Relaxed structures: AlP/In0.3125Al0.5Ga0.1875As0.25P0.75 on AlP(001)

Each layer is strained to the substrate's lattice, and an alloy is one quasirandom cell.

A superlattice of the two layers (Al38As5Ga4In6P43), relaxed in r2SCAN:
96
Lattice="7.7258 0 0 0 7.7258 0 0 0 33.8038" pbc="T T T"
Al 0.019 0.022 0.635
Al 3.845 0.017 0.632
Al 3.837 3.857 0.637
Al 0.027 3.854 0.65
P 1.934 0.022 2.03
P 5.794 0.004 1.989
P 1.936 3.851 2.044
P 5.792 3.867 1.989
Al 1.934 1.933 3.417
Al 5.794 1.936 3.372
Al 1.933 5.802 3.388
Al 5.795 5.798 3.37
P 3.875 1.933 4.768
P 7.716 1.933 4.764
P 3.869 5.798 4.756
P 7.722 5.797 4.754
Al 3.868 0 6.136
Al 7.723 0 6.134
Al 3.868 3.868 6.134
Al 7.724 3.867 6.133
P 1.932 0 7.506
P 5.796 -0.001 7.51
P 1.932 3.864 7.506
P 5.796 3.865 7.51
Al 1.932 1.932 8.883
Al 5.796 1.931 8.881
Al 1.932 5.795 8.882
Al 5.796 5.796 8.881
P 3.866 1.93 10.257
P 7.725 1.928 10.257
P 3.867 5.794 10.254
P 7.724 5.795 10.255
Al 3.872 3.864 11.628
Al 7.719 3.863 11.626
Al 3.868 7.722 11.63
Al 7.723 7.722 11.634
P 1.931 3.867 12.981
P 5.797 3.86 13.017
P 1.935 7.715 12.997
P 5.793 7.721 13.017
Al 1.932 1.937 14.342
Al 5.796 1.927 14.395
Al 1.932 5.781 14.372
Al 5.796 5.791 14.398
P 0.03 1.924 15.739
P 3.835 1.934 15.735
P 0.014 5.79 15.763
P 3.851 5.776 15.76
Al 0.067 0.004 17.129
Al 3.798 0.001 17.098
Al 0.023 3.847 17.12
Ga 3.84 3.843 17.147
As 5.777 0.086 18.472
P 5.81 3.773 18.452
P 1.914 3.866 18.55
P 1.953 7.709 18.578
Al 1.936 1.941 19.933
Al 5.79 1.982 19.961
In 5.787 5.744 19.998
Al 1.942 5.771 19.977
P 0.004 1.866 21.303
P 3.857 2.045 21.316
P 0.107 5.866 21.444
P 3.761 5.662 21.472
Al 0.016 0.043 22.798
In 3.849 0.038 22.831
In 0.011 3.823 22.902
Ga 3.844 3.797 22.911
As 1.817 0.096 24.393
As 5.903 0.077 24.37
P 2.021 3.766 24.388
P 5.702 3.781 24.377
Al 1.889 1.984 25.873
Ga 5.825 1.973 25.881
In 1.937 5.748 25.92
In 5.787 5.757 25.937
As 3.838 1.926 27.313
P 0.016 1.98 27.307
P 0.008 5.77 27.522
P 3.853 5.783 27.533
Al 0.059 0.058 28.735
Al 3.803 0.007 28.815
Al 0.014 3.819 28.82
Ga 3.844 3.84 28.846
As 5.813 0.126 30.14
P 1.91 0.02 30.231
P 1.921 3.848 30.244
P 5.8 3.753 30.162
Al 1.93 1.935 31.64
Al 1.922 5.798 31.616
In 5.807 5.77 31.646
Al 5.794 1.975 31.683
P 0.011 1.946 33.044
P 3.851 1.94 33.04
P 0.111 5.794 33.12
P 3.756 5.799 33.099
